Relaxed point defects in CdZn4Te4S (I-4)

Each is one defect in a periodic cell, named by the atoms that it adds and removes. Nearby atoms may have rearranged, and its site needn't be the most stable one. Unless it was free, the lattice is the bulk crystal's, which may come from another functional.

Zn in place of one S atom (Cd5S4Te20Zn21, charge -4), loosely relaxed in r2SCAN+rVV10:
50
Lattice="0 9.504 0 -9.504 0 0 -4.752 4.752 15.0509" pbc="T T T"
Zn -1.352 4.056 0.008
Zn -8.708 5.183 0.782
Te -3.751 2.735 1.278
Te -5.874 6.713 1.362
Te -7.431 0.872 1.643
Te -2.092 8.566 1.615
Zn -8.092 3.366 2.369
Zn -0.865 4.24 2.358
Zn -9.921 6.606 2.457
Cd -4.639 4.798 2.949
Zn -3.028 1.001 3.124
Zn -6.351 8.519 3.169
Te -10.432 2.061 4.362
Te -8.433 7.567 4.528
S -4.709 9.536 4.55
Te -2.629 5.927 4.553
Te -6.658 3.715 4.663
Zn -3.932 7.722 5.869
Zn -5.591 11.227 5.914
Zn -11.259 3.922 6.013
Zn -7.774 5.607 6.121
Cd -9.617 9.554 6.069
Te -3.669 2.703 7.445
S -9.52 4.726 7.487
Te -5.81 6.801 7.492
Te -11.605 8.445 7.687
Te -7.467 10.504 7.652
Zn -8.671 2.999 8.863
Zn -10.382 6.433 8.861
Cd -4.743 4.733 9.027
Zn -3.028 10.368 9.238
Zn -6.482 8.641 9.251
Te -8.519 7.451 10.429
Te -10.538 11.542 10.459
Te -6.816 3.715 10.584
Te -12.218 5.775 10.622
S -4.763 9.521 10.588
Zn -3.854 7.769 11.953
Zn -5.631 11.289 11.983
Cd -9.65 9.406 12.103
Zn -11.362 3.866 12.243
Zn -7.826 5.566 12.176
Te -5.816 6.707 13.354
S -9.552 4.717 13.519
Te -13.224 12.123 13.532
Te -7.582 10.542 13.572
Te -11.648 8.517 13.756
Zn -10.451 6.449 14.898
Zn -8.703 12.509 14.993
Cd -4.762 14.228 15.048

Zn in place of one S atom (Cd5S4Te20Zn21, charge -3, atomic moments summing to 0.5 μB), loosely relaxed in r2SCAN+rVV10:
50
Lattice="0 9.504 0 -9.504 0 0 -4.752 4.752 15.0509" pbc="T T T"
Zn -1.876 3.759 0.153
Zn -8.243 5.618 1.101
Te -3.996 2.656 1.342
Te -5.769 6.761 1.461
Te -7.492 0.809 1.608
Te -2.129 8.596 1.615
Zn -10.103 4.314 1.998
Zn -7.907 3.347 2.19
Zn -10.06 6.658 2.57
Cd -4.63 4.784 3.068
Zn -3.032 1.024 3.165
Zn -6.368 8.573 3.252
Te -10.412 2.206 4.208
Te -2.571 5.918 4.549
Te -8.451 7.6 4.552
S -4.698 9.553 4.583
Te -6.711 3.712 4.657
Zn -3.877 7.737 5.869
Zn -5.587 11.261 5.934
Zn -11.214 3.908 6.027
Cd -9.622 9.701 5.973
Zn -7.781 5.622 6.138
Te -3.65 2.718 7.434
S -9.508 4.725 7.509
Te -5.773 6.779 7.461
Te -11.546 8.48 7.643
Te -7.472 10.516 7.64
Zn -8.665 2.995 8.883
Zn -10.402 6.439 8.859
Cd -4.747 4.721 9.036
Zn -6.491 8.62 9.208
Zn -3.028 10.355 9.21
Te -8.52 7.436 10.417
Te -10.543 11.514 10.468
Te -6.792 3.663 10.612
Te -12.23 5.758 10.646
S -4.766 9.499 10.558
Zn -3.88 7.77 11.945
Zn -5.62 11.208 12.002
Zn -7.822 5.545 12.135
Cd -9.646 9.384 12.097
Zn -11.378 13.307 12.245
Te -5.86 6.724 13.366
S -9.55 4.673 13.487
Te -7.571 10.47 13.616
Te -13.234 12.057 13.595
Te -11.66 8.495 13.747
Zn -10.56 6.353 14.807
Zn -8.662 12.505 14.929
Cd -4.827 14.213 15.001

Zn in place of one Te atom (Cd5S5Te19Zn21, charge -4), loosely relaxed in r2SCAN+rVV10:
50
Lattice="0 9.504 0 -9.504 0 0 -4.752 4.752 15.0509" pbc="T T T"
Zn -7.805 5.751 0.087
Zn -1.807 3.851 0.199
Cd -8.764 0.477 0.645
Te -3.861 2.669 1.315
S -9.597 4.961 1.414
Te -5.779 6.81 1.431
Te -1.938 8.627 1.477
Zn -6.845 1.508 2.106
Zn -8.71 2.915 2.218
Zn -0.923 6.635 2.822
Cd -4.838 4.672 2.97
Zn -6.581 8.898 3.039
Zn -3.03 10.403 3.112
Te -10.47 2.092 4.316
Te -8.428 7.379 4.418
Te -6.847 3.671 4.64
Te -2.736 5.749 4.563
S -4.626 9.443 4.592
Zn -5.585 11.205 5.798
Zn -3.79 7.746 5.902
Cd -9.476 9.505 5.853
Zn -11.205 3.838 6.093
Zn -7.748 5.554 6.186
Te -3.712 2.705 7.424
S -9.533 4.729 7.546
Te -5.746 6.8 7.452
Te -11.443 8.471 7.633
Te -7.471 10.501 7.588
Zn -8.649 2.993 8.868
Zn -10.359 6.447 8.928
Cd -4.727 4.741 9.048
Zn -6.509 8.629 9.177
Zn -3.016 10.346 9.158
Te -10.54 11.515 10.433
Te -8.479 7.455 10.482
S -4.755 9.482 10.493
Te -6.792 3.703 10.597
Te -12.21 5.785 10.673
Zn -5.551 11.215 11.917
Zn -3.953 7.809 11.978
Cd -9.584 9.474 12.118
Zn -7.71 5.6 12.242
Zn -11.288 13.31 12.241
S -9.464 4.644 13.453
Te -5.744 6.707 13.526
Te -13.374 12.395 13.504
Te -7.474 10.501 13.603
Te -11.603 8.492 13.677
Zn -10.931 5.968 14.889
Zn -8.603 12.511 14.955

Zn in place of one Te atom (Cd5S5Te19Zn21, charge -3, atomic moments summing to 0.5 μB), loosely relaxed in r2SCAN+rVV10:
50
Lattice="0 9.504 0 -9.504 0 0 -4.752 4.752 15.0509" pbc="T T T"
Zn -7.81 5.727 0.111
Zn -1.879 3.869 0.215
Cd -8.878 0.67 0.335
Te -3.938 2.619 1.326
S -9.609 4.902 1.434
Te -5.737 6.806 1.432
Te -1.852 8.664 1.476
Zn -7.076 1.271 2.09
Zn -8.806 2.862 2.356
Zn -0.886 6.63 2.806
Cd -4.811 4.672 2.989
Zn -6.397 8.823 3.133
Zn -3.025 10.389 3.112
Te -10.52 2.084 4.376
Te -8.404 7.405 4.397
Te -6.879 3.641 4.565
Te -2.71 5.764 4.554
S -4.592 9.448 4.628
Zn -5.597 11.224 5.801
Zn -3.782 7.721 5.929
Cd -9.469 9.488 5.874
Zn -11.211 3.879 6.128
Zn -7.745 5.546 6.132
Te -3.727 2.73 7.422
Te -5.754 6.784 7.444
S -9.503 4.738 7.543
Te -11.439 8.467 7.64
Te -7.462 10.504 7.585
Zn -8.627 2.997 8.869
Zn -10.347 6.449 8.934
Cd -4.72 4.757 9.069
Zn -3.014 10.363 9.139
Zn -6.489 8.632 9.174
Te -10.534 11.519 10.423
Te -8.469 7.464 10.477
S -4.745 9.513 10.497
Te -6.778 3.695 10.614
Te -12.198 5.792 10.691
Zn -5.554 11.217 11.945
Zn -3.901 7.849 11.955
Cd -9.572 9.481 12.113
Zn -7.739 5.581 12.21
Zn -11.265 13.301 12.235
S -9.46 4.651 13.473
Te -5.798 6.812 13.458
Te -13.342 12.379 13.521
Te -7.482 10.525 13.626
Te -11.584 8.495 13.698
Zn -10.941 5.946 14.876
Zn -8.553 12.547 14.969

One interstitial Zn atom (Cd10S10Te40Zn41, charge +2), relaxed in r2SCAN+rVV10:
101
Lattice="-9.504 -9.504 -6.0203 -14.2561 4.752 -3.0102 9.504 0 -12.0407" pbc="T T T"
Te -12.202 -3.759 -19.463
Zn -5.621 -7.753 -18.203
Zn -11.218 -5.659 -17.9
Zn -7.766 -3.899 -17.906
Te -5.77 -2.704 -16.672
Te -3.732 -6.777 -16.647
S -9.48 -4.794 -16.559
Te -11.528 -1.066 -16.469
Te -7.468 1.061 -16.466
Zn 0.76 -6.548 -15.347
Zn -8.642 -6.519 -15.183
Zn -10.387 -3.142 -15.191
Zn -0.903 -3.03 -15.221
Cd -14.241 -4.76 -15.053
Zn -9.491 -0.01 -15.062
Cd -4.748 -4.735 -15.043
Zn -3.02 -8.595 -14.897
Zn -6.366 -0.886 -14.912
Zn -3.004 0.864 -14.896
Te 1.013 -2.044 -13.675
Te -1.013 2.036 -13.652
Te -10.535 -7.48 -13.639
Te -0.993 -7.443 -13.631
Te -8.441 -2.039 -13.64
Te -6.809 -5.758 -13.452
S -4.728 0.014 -13.532
Te -16.283 -5.767 -13.447
Te -12.207 -3.737 -13.43
Te -2.707 -3.734 -13.447
Te -6.801 3.738 -13.422
Zn -5.629 -7.762 -12.168
Zn -13.41 -1.738 -12.198
Zn -3.86 -1.732 -12.203
Zn 5.638 -1.617 -12.178
Zn -5.61 1.734 -12.186
Cd -0.016 -0.015 -12.043
Cd 9.491 -0.007 -12.044
Zn -11.234 -5.651 -11.883
Zn -1.751 -5.621 -11.88
Zn -17.287 -3.891 -11.888
Zn 1.614 -3.865 -11.923
Cd -9.5 -0.001 -11.881
Zn -7.72 -4.004 -11.736
Te -13.238 -6.807 -10.637
Te -3.733 -6.796 -10.628
Te -15.283 -2.729 -10.642
Te -5.77 -2.691 -10.641
Te 3.686 -2.725 -10.638
Te -3.727 2.708 -10.635
S -19.015 -4.767 -10.542
S -9.53 -4.775 -10.508
S -0.024 -4.76 -10.528
Te -7.471 -8.494 -10.437
Te -11.585 -1.054 -10.426
Te -2.053 -1.02 -10.435
Te -7.425 1.046 -10.412
Te 2.054 0.989 -10.443
Zn -8.636 -6.505 -9.166
Zn -19.898 -3.04 -9.211
Zn -10.381 -3.037 -9.161
Zn -0.899 -3.02 -9.191
Zn -8.627 3.035 -9.153
Cd -14.261 -4.767 -9.035
Cd -4.754 -4.755 -9.031
Zn -15.979 -0.885 -8.909
Zn -6.472 -0.874 -8.861
Zn -12.513 0.869 -8.874
Zn -3.033 0.873 -8.881
Zn 2.97 -0.763 -8.74
Te -17.969 -2.094 -7.654
Te -10.529 -7.472 -7.615
Te 1.013 -2.063 -7.626
Te -8.487 -2.034 -7.638
Te -10.523 2.035 -7.626
S -14.249 -0.029 -7.55
S -4.749 -0.001 -7.524
S 4.777 0.022 -7.502
Te -16.304 -5.778 -7.427
Te -6.797 -5.774 -7.431
Te -12.225 -3.741 -7.432
Te -2.714 -3.734 -7.426
Zn -15.008 1.784 -6.311
Zn -13.36 -1.735 -6.178
Zn -3.875 -1.727 -6.186
Zn -5.623 1.727 -6.181
Cd -9.503 -0.003 -6.023
Cd 0.002 -0.001 -6.016
Zn -11.239 -5.626 -5.886
Zn -7.785 -3.872 -5.903
Zn -11.229 3.871 -5.882
Te -5.804 -2.668 -4.639
Te -13.247 2.695 -4.607
S -9.511 -4.736 -4.542
Te -11.548 -1.02 -4.42
Te -2.057 -1.023 -4.41
Te -7.463 1.027 -4.431
Cd -4.748 -4.751 -3.188
Zn -8.627 3.018 -3.171
Zn -6.49 -0.843 -2.869
Zn -3.028 0.888 -2.848
S -4.771 0.026 -1.511

One interstitial Cd atom (Cd11S10Te40Zn40, charge +2), relaxed in r2SCAN+rVV10:
101
Lattice="-9.504 -9.504 -6.0203 -14.2561 4.752 -3.0102 9.504 0 -12.0407" pbc="T T T"
Te -12.207 -3.777 -19.482
Zn -5.63 -7.759 -18.197
Zn -11.217 -5.659 -17.896
Zn -7.768 -3.899 -17.906
Te -5.77 -2.707 -16.675
Te -3.741 -6.778 -16.646
S -9.487 -4.778 -16.556
Te -11.621 -1.116 -16.521
Te -7.383 1.106 -16.525
Zn 0.714 -6.576 -15.398
Zn -8.651 -6.5 -15.18
Zn -10.387 -3.136 -15.167
Zn -0.906 -3.032 -15.221
Cd -14.239 -4.755 -15.057
Cd -9.503 -0.001 -15.058
Cd -4.776 4.726 -15.062
Cd -4.752 -4.734 -15.04
Zn -3.033 -8.6 -14.899
Zn -6.369 -0.882 -14.926
Zn -3.005 0.864 -14.897
Te 1.01 -2.042 -13.677
Te -1.013 2.036 -13.651
Te -10.542 -7.47 -13.641
Te -1.011 -7.453 -13.64
Te -8.392 -2.117 -13.585
S -4.731 0.014 -13.534
Te -16.277 -5.765 -13.448
Te -6.804 -5.771 -13.448
Te -12.213 -3.74 -13.421
Te -2.708 -3.734 -13.446
Te -6.807 3.733 -13.42
Zn -5.622 -7.76 -12.157
Zn -13.411 -1.737 -12.197
Zn -3.865 -1.732 -12.205
Zn 5.631 -1.624 -12.171
Zn -5.608 1.733 -12.185
Cd -0.017 -0.016 -12.042
Zn -11.235 -5.653 -11.871
Zn -1.748 -5.623 -11.883
Zn -17.279 -3.889 -11.888
Zn 1.61 -3.866 -11.929
Cd -9.496 0.004 -11.89
Zn -7.698 -4.04 -11.705
Te -13.243 -6.806 -10.635
Te -3.729 -6.794 -10.623
Te -15.281 -2.727 -10.638
Te -5.757 -2.701 -10.624
Te 3.633 -2.637 -10.579
Te -3.727 2.71 -10.634
S -19.004 -4.763 -10.541
S -9.526 -4.791 -10.493
S -0.025 -4.759 -10.527
Te -7.467 -8.491 -10.43
Te -11.574 -1.061 -10.435
Te -2.056 -1.021 -10.436
Te -7.424 1.044 -10.414
Te 2.036 1.011 -10.434
Zn -19.892 -3.039 -9.21
Zn -10.376 -3.043 -9.16
Zn -0.901 -3.018 -9.191
Zn -8.62 3.033 -9.152
Zn -8.642 -6.519 -9.146
Cd -14.269 -4.769 -9.036
Cd -4.745 -4.761 -9.014
Zn -15.976 -0.883 -8.906
Zn -6.472 -0.875 -8.861
Zn -12.498 0.866 -8.893
Zn -3.034 0.873 -8.881
Zn 2.939 -0.71 -8.696
Te -17.968 -2.089 -7.65
Te -10.541 -7.481 -7.605
Te 0.998 -2.05 -7.614
Te -8.487 -2.033 -7.637
S -14.229 -0.032 -7.565
Te -10.521 2.037 -7.628
S -4.75 -0.001 -7.524
S 4.776 0.025 -7.487
Te -16.307 -5.781 -7.423
Te -6.798 -5.775 -7.425
Te -12.231 -3.737 -7.44
Te -2.708 -3.731 -7.418
Zn -14.951 1.811 -6.359
Zn -13.359 -1.734 -6.178
Zn -3.875 -1.726 -6.184
Zn -5.624 1.727 -6.181
Cd -9.503 -0.001 -6.023
Cd 0 0.022 -6.014
Zn -11.257 -5.622 -5.894
Zn -7.787 -3.87 -5.902
Zn -11.215 3.879 -5.88
S -9.526 -4.734 -4.557
Te -5.803 -2.671 -4.636
Te -13.225 2.699 -4.616
Te -11.546 -1.02 -4.42
Te -2.054 -1.009 -4.417
Te -7.463 1.026 -4.431
Cd -4.753 -4.753 -3.177
Zn -8.626 3.018 -3.17
Zn -6.491 -0.844 -2.869
Zn -3.037 0.887 -2.846
S -4.776 0.023 -1.507

Te in place of one Cd atom (Cd9S10Te41Zn40, charge +2), relaxed in r2SCAN+rVV10:
100
Lattice="-9.504 -9.504 -6.0203 -14.2561 4.752 -3.0102 9.504 0 -12.0407" pbc="T T T"
Te -12.102 -3.635 -19.382
Zn -5.662 -7.788 -18.221
Zn -11.204 -5.709 -17.864
Zn -7.775 -3.886 -17.905
Te -3.756 -6.796 -16.669
Te -5.774 -2.72 -16.657
S -9.509 -4.756 -16.559
Te -11.539 -1.019 -16.46
Te -7.455 0.995 -16.456
Zn -8.635 -6.484 -15.2
Zn -10.384 -3.035 -15.2
Zn -0.891 -3 -15.178
Zn 0.817 -6.388 -15.142
Cd -14.255 -4.753 -15.024
Cd -4.758 -4.753 -15.039
Te -4.75 4.744 -15.047
Zn -3.071 -8.546 -14.856
Zn -6.471 -0.908 -14.886
Zn -2.987 0.806 -14.828
Te -8.49 -2.051 -13.654
Te -10.532 -7.453 -13.646
Te -1.026 -7.468 -13.63
Te 1.016 -2.039 -13.644
S 4.731 -0.01 -13.553
Te -1.003 2.039 -13.648
S -4.749 -0.025 -13.536
Te -16.299 -5.782 -13.444
Te -6.801 -5.777 -13.45
Te -12.214 -3.723 -13.442
Te -2.713 -3.741 -13.443
Te -6.912 3.645 -13.365
Zn 5.563 -1.774 -12.269
Zn -5.624 -7.766 -12.194
Zn -3.878 -1.751 -12.171
Zn -13.384 -1.72 -12.187
Zn -5.584 1.647 -12.131
Cd -9.51 -0.016 -12.048
Cd -0.001 -0.01 -12.026
Zn -11.234 -5.616 -11.896
Zn -1.731 -5.621 -11.875
Zn -17.261 -3.872 -11.905
Zn -7.776 -3.88 -11.902
Zn 1.714 -3.872 -11.895
Te -13.239 -6.783 -10.634
Te -3.736 -6.798 -10.637
Te -15.274 -2.708 -10.637
Te -5.786 -2.71 -10.634
Te 3.738 -2.713 -10.634
Te -3.736 2.709 -10.618
S -9.506 -4.751 -10.541
S 0.003 -4.753 -10.538
S -18.985 -4.747 -10.538
Te -7.473 -8.484 -10.449
Te -11.547 -1.021 -10.436
Te -2.046 -1.026 -10.433
Te -7.478 1.016 -10.434
Te 2.039 1.015 -10.43
Zn -8.561 -6.444 -9.225
Zn -19.811 -2.977 -9.249
Zn -10.37 -3.018 -9.191
Zn -0.874 -3.029 -9.183
Zn -8.629 3.032 -9.174
Cd -14.271 -4.744 -9.03
Cd -4.749 -4.746 -9.043
Zn -15.98 -0.873 -8.895
Zn -6.461 -0.877 -8.872
Zn 3.022 -0.875 -8.877
Zn -12.528 0.877 -8.895
Zn -3.012 0.857 -8.871
Te -10.618 -7.363 -7.705
Te 1.025 -2.051 -7.636
Te -17.983 -2.048 -7.619
Te -8.48 -2.039 -7.633
Te -10.527 2.037 -7.62
S -14.255 -0.006 -7.536
S -4.744 0 -7.525
S 4.745 -0.001 -7.519
Te -16.3 -5.771 -7.423
Te -6.798 -5.756 -7.424
Te -12.212 -3.731 -7.44
Te -2.712 -3.736 -7.432
Zn -13.402 -1.735 -6.176
Zn -3.891 -1.741 -6.189
Zn -15.205 1.688 -6.227
Zn -5.628 1.715 -6.18
Cd 0.002 0 -6.059
Cd -9.488 -0.003 -6.02
Zn -7.783 -3.855 -5.867
Zn -11.15 3.934 -5.923
Zn -11.279 -5.552 -5.802
Te -13.147 2.593 -4.704
Te -5.773 -2.708 -4.619
S -9.517 -4.72 -4.51
Te -11.557 -1.011 -4.434
Te -2.038 -1.028 -4.443
Te -7.458 1.023 -4.419
Zn -8.606 3.028 -3.166
Cd -4.754 -4.747 -3.025
Zn -6.495 -0.881 -2.875
Zn -3.112 0.815 -2.931

Te in place of one Zn atom (Cd10S10Te41Zn39, charge +2), relaxed in r2SCAN+rVV10:
100
Lattice="-9.504 -9.504 -6.0203 -14.2561 4.752 -3.0102 9.504 0 -12.0407" pbc="T T T"
Cd -14.244 -4.737 -21.048
Te -12.188 -3.731 -19.439
Zn -5.6 -7.783 -18.227
Zn -11.189 -5.714 -18.004
Zn -7.65 -3.937 -18.027
S -9.297 -5.054 -16.803
Te -3.736 -6.785 -16.652
Te -5.782 -2.714 -16.642
Te -11.666 -0.701 -16.455
Te -7.47 1.034 -16.435
Zn -8.542 -6.589 -15.232
Zn 0.82 -6.515 -15.246
Te -10.43 -2.971 -15.172
Zn -0.901 -3.028 -15.228
Cd -14.32 -4.757 -15.126
Cd -4.731 -4.744 -15.045
Zn -3.034 -8.608 -14.901
Zn -6.436 -0.841 -14.934
Zn -3.038 0.85 -14.929
Te -10.501 -7.428 -13.677
Te 1.017 -2.029 -13.679
Te -1.003 1.982 -13.724
Te -1.039 -7.405 -13.628
Te -6.78 -5.784 -13.458
S -4.755 0.015 -13.54
Te -16.283 -5.74 -13.42
Te -2.708 -3.704 -13.444
Te -8.402 -1.94 -13.386
Te -6.786 3.753 -13.424
Te -12.422 -3.673 -13.249
Zn -5.624 -7.774 -12.168
Zn -3.857 -1.699 -12.201
Zn 5.656 -1.693 -12.184
Zn -5.605 1.758 -12.188
Zn -13.476 -1.499 -12.041
Cd 0.003 0.015 -12.035
Zn -11.166 -5.691 -11.856
Zn -1.759 -5.575 -11.865
Zn -17.305 -3.85 -11.882
Cd -9.573 0.171 -11.854
Zn -7.732 -4.022 -11.792
Zn 1.619 -3.643 -11.708
Te -13.214 -6.807 -10.67
Te -5.778 -2.676 -10.659
Te -3.739 -6.772 -10.623
Te -15.299 -2.695 -10.601
Te 3.753 -2.661 -10.596
Te -3.694 2.733 -10.643
S -9.518 -4.751 -10.493
S -19.011 -4.741 -10.531
S -0.066 -4.661 -10.485
Te 2.097 0.947 -10.462
Te -7.464 -8.474 -10.425
Te -2.051 -0.978 -10.433
Te -7.411 1.071 -10.391
Te -11.57 -0.984 -10.342
Zn -8.635 -6.497 -9.159
Zn -19.896 -3.017 -9.196
Cd -14.19 -4.755 -9.072
Zn -10.378 -3.022 -9.123
Zn -0.921 -2.937 -9.112
Zn -8.626 3.066 -9.144
Cd -4.776 -4.737 -9.024
Zn -6.468 -0.863 -8.861
Zn -3.023 0.904 -8.87
Zn 3.038 -0.853 -8.806
Zn -15.994 -0.842 -8.848
Zn -12.566 0.945 -8.818
Te -10.527 -7.465 -7.611
Te -17.984 -2.065 -7.628
Te -8.47 -2.033 -7.621
Te 1.009 -1.999 -7.589
Te -10.52 2.069 -7.606
Te -16.228 -5.823 -7.523
S -14.279 0.021 -7.496
S -4.74 0.008 -7.526
S 4.771 0.023 -7.497
Te -6.806 -5.762 -7.418
Te -12.223 -3.727 -7.403
Te -2.742 -3.724 -7.409
Zn -13.398 -1.712 -6.169
Zn -3.882 -1.714 -6.163
Zn -5.628 1.725 -6.184
Zn -15.127 1.757 -6.149
Cd -9.508 0.009 -6.029
Cd -0.025 0.043 -5.991
Zn -11.236 -5.634 -5.869
Zn -7.787 -3.871 -5.866
Zn -11.235 3.895 -5.855
Te -5.785 -2.703 -4.613
Te -13.238 2.725 -4.599
S -9.508 -4.754 -4.518
Te -11.549 -1.027 -4.438
Te -2.054 -1.017 -4.408
Te -7.448 1.003 -4.438
Zn -8.613 3.015 -3.21
Cd -4.678 -4.728 -3.071
Zn -6.446 -0.855 -2.859
Zn -3.012 0.879 -2.852
S -4.731 -0.002 -1.506

One Zn vacancy (Cd10S10Te40Zn39, charge -2), relaxed in r2SCAN+rVV10:
99
Lattice="-9.504 -9.504 -6.0203 -14.2561 4.752 -3.0102 9.504 0 -12.0407" pbc="T T T"
Cd -14.243 -4.745 -21.049
Te -12.226 -3.726 -19.433
Zn -5.639 -7.793 -18.212
Zn -11.162 -5.614 -17.862
Zn -7.844 -3.937 -17.868
Cd -9.628 -0.065 -17.939
Te -3.739 -6.804 -16.652
Te -5.809 -2.708 -16.654
S -0.015 -4.755 -16.559
S -9.502 -4.773 -16.545
Te -7.48 0.973 -16.443
Te -11.552 -1.187 -16.328
Zn -8.654 -6.457 -15.264
Zn -0.877 -3.04 -15.189
Zn 0.926 -6.406 -15.122
Cd -4.789 -4.75 -15.056
Cd -14.147 -4.69 -14.972
Zn -3.023 -8.64 -14.889
Zn -3.027 0.858 -14.899
Zn -6.547 -0.926 -14.782
Te -8.617 -2.113 -13.795
Te -1.04 2.042 -13.65
Te -1.024 -7.482 -13.636
Te -10.54 -7.437 -13.649
Te 1.005 -2.032 -13.641
Te -16.277 -5.757 -13.458
Te -12.07 -3.627 -13.525
S -4.746 -0.001 -13.531
S 4.746 -0.02 -13.543
Te -6.805 3.723 -13.455
Te -6.821 -5.78 -13.445
Te -2.727 -3.746 -13.445
Zn -5.637 -7.767 -12.199
Zn -13.371 -1.813 -12.229
Zn 5.611 -1.768 -12.194
Zn -3.886 -1.733 -12.178
Zn -5.618 1.731 -12.176
Cd -9.453 -0.099 -12.116
Zn 1.73 -3.956 -11.973
Zn -7.844 -3.784 -11.971
Cd -0.007 0.015 -12.036
Zn -1.716 -5.64 -11.884
Zn -11.293 -5.518 -11.945
Zn -17.283 -3.889 -11.874
Te -13.225 -6.806 -10.647
Te -3.741 -6.801 -10.626
Te 3.717 -2.75 -10.637
Te -15.293 -2.704 -10.62
Te -5.8 -2.709 -10.643
Te -3.734 2.737 -10.63
S -19.019 -4.752 -10.518
S -0.001 -4.765 -10.527
S -9.51 -4.743 -10.55
Te -7.474 -8.486 -10.437
Te -11.544 -1.009 -10.444
Te -2.043 -1.027 -10.426
Te -7.483 1.013 -10.448
Te 2.051 0.994 -10.426
Zn -8.631 -6.456 -9.199
Zn -10.386 -3.019 -9.2
Zn -0.864 -3.041 -9.179
Zn -8.62 3.019 -9.171
Cd -14.257 -4.766 -9.054
Zn -19.891 -3.026 -9.137
Cd -4.767 -4.744 -9.036
Zn -6.486 -0.864 -8.889
Zn 3.038 -0.91 -8.891
Zn -12.53 0.854 -8.87
Zn -3.033 0.897 -8.888
Zn -16.02 -0.89 -8.85
Te -10.523 -7.469 -7.633
Te -18.01 -2.039 -7.578
Te -8.486 -2.047 -7.626
Te 1.018 -2.046 -7.609
Te -10.53 2.047 -7.611
S -14.266 -0.012 -7.518
S -4.757 -0.001 -7.526
S 4.746 -0.011 -7.517
Te -16.287 -5.781 -7.434
Te -6.8 -5.775 -7.419
Te -12.219 -3.742 -7.434
Te -2.718 -3.736 -7.422
Zn -13.417 -1.757 -6.161
Zn -3.89 -1.73 -6.165
Zn -15.163 1.696 -6.15
Zn -5.63 1.734 -6.174
Cd -9.514 -0.012 -6.014
Cd -0.025 0.024 -6.039
Zn -11.238 -5.637 -5.872
Zn -7.784 -3.873 -5.855
Zn -11.24 3.888 -5.855
Te -5.763 -2.744 -4.592
Te -13.251 2.702 -4.612
Te -11.563 -1.039 -4.42
Te -2.046 -1.031 -4.408
Te -7.467 1.012 -4.419
Zn -8.633 3.018 -3.147
Zn -6.486 -0.894 -2.862
Zn -3.04 0.873 -2.856

One Cd vacancy (Cd9S10Te40Zn40, charge -2), relaxed in r2SCAN+rVV10:
99
Lattice="-9.504 -9.504 -6.0203 -14.2561 4.752 -3.0102 9.504 0 -12.0407" pbc="T T T"
Te -12.434 -3.887 -19.643
Zn -5.596 -7.777 -18.218
Cd -9.497 0.002 -18.051
Zn -11.257 -5.499 -17.988
Zn -7.771 -3.869 -17.907
Te -3.711 -6.801 -16.659
Te -5.763 -2.705 -16.654
S -9.505 -4.746 -16.565
Te -11.571 -1.047 -16.5
Te -7.465 1.038 -16.466
Zn 0.905 -6.605 -15.308
Zn -8.637 -6.479 -15.219
Zn -10.377 -3.014 -15.22
Zn -0.865 -3.037 -15.233
Cd -4.738 -4.771 -15.069
Cd -14.266 -4.749 -15.101
Zn -2.999 -8.753 -14.98
Zn -3.091 0.999 -14.987
Zn -6.476 -0.838 -14.913
Te -1.04 -7.459 -13.68
Te 1.032 -2.048 -13.655
Te -10.527 -7.464 -13.644
Te -8.48 -2.039 -13.649
S -4.756 0.036 -13.557
Te -1.042 2.05 -13.645
Te -6.571 3.886 -13.615
Te -6.793 -5.778 -13.451
Te -12.227 -3.732 -13.462
Te -2.707 -3.72 -13.453
Te -16.285 -5.762 -13.437
Zn -5.671 1.848 -12.285
Zn -5.632 -7.799 -12.188
Zn -13.389 -1.733 -12.182
Zn -3.885 -1.692 -12.219
Zn 5.736 -1.67 -12.108
Cd -0.007 0.009 -12.066
Cd -9.491 0.019 -12.047
Zn -11.245 -5.617 -11.891
Zn -1.708 -5.632 -11.916
Zn -17.315 -3.881 -11.868
Zn -7.794 -3.886 -11.884
Zn 1.751 -3.9 -11.907
Te 3.752 -2.701 -10.652
Te -3.719 2.718 -10.671
Te -13.203 -6.816 -10.597
Te -3.722 -6.794 -10.643
Te -15.291 -2.707 -10.62
Te -5.771 -2.705 -10.644
S -19.041 -4.752 -10.532
S -9.515 -4.76 -10.53
S 0.01 -4.752 -10.538
Te -7.445 1.056 -10.46
Te -7.458 -8.465 -10.415
Te -11.54 -1.014 -10.444
Te -2.046 -1.018 -10.439
Te 2.045 1.013 -10.444
Zn -10.383 -3.028 -9.185
Zn -0.871 -3.024 -9.177
Zn -8.64 3.021 -9.158
Zn -8.75 -6.513 -9.103
Zn -19.991 -3.075 -9.108
Cd -14.249 -4.757 -9.026
Cd -4.766 -4.762 -9.025
Zn 3.03 -0.887 -8.875
Zn -6.484 -0.85 -8.9
Zn -12.523 0.867 -8.86
Zn -3.042 0.908 -8.899
Zn -15.995 -0.867 -8.842
Te -18.019 -2.055 -7.629
Te -8.481 -2.031 -7.632
Te 1.016 -2.039 -7.611
Te -10.547 2.063 -7.588
Te -10.363 -7.693 -7.454
S -14.248 -0.004 -7.508
S -4.749 0.003 -7.528
S 4.759 -0.013 -7.529
Te -16.304 -5.775 -7.43
Te -6.803 -5.779 -7.431
Te -12.195 -3.762 -7.42
Te -2.71 -3.734 -7.423
Zn -13.349 -1.734 -6.169
Zn -3.858 -1.713 -6.155
Zn -5.595 1.737 -6.154
Zn -15.012 1.758 -6.091
Zn -11.162 -5.738 -5.959
Cd -9.504 0.007 -6.016
Cd 0 0.007 -5.978
Zn -7.785 -3.888 -5.874
Zn -11.355 3.847 -5.785
Te -5.775 -2.704 -4.617
S -9.504 -4.775 -4.528
Te -13.392 2.942 -4.453
Te -11.546 -0.989 -4.401
Te -2.038 -1.035 -4.391
Te -7.451 1.024 -4.411
Zn -8.661 3.03 -3.163
Zn -6.439 -0.859 -2.842
Zn -2.895 0.905 -2.761
S -4.716 0.001 -1.497
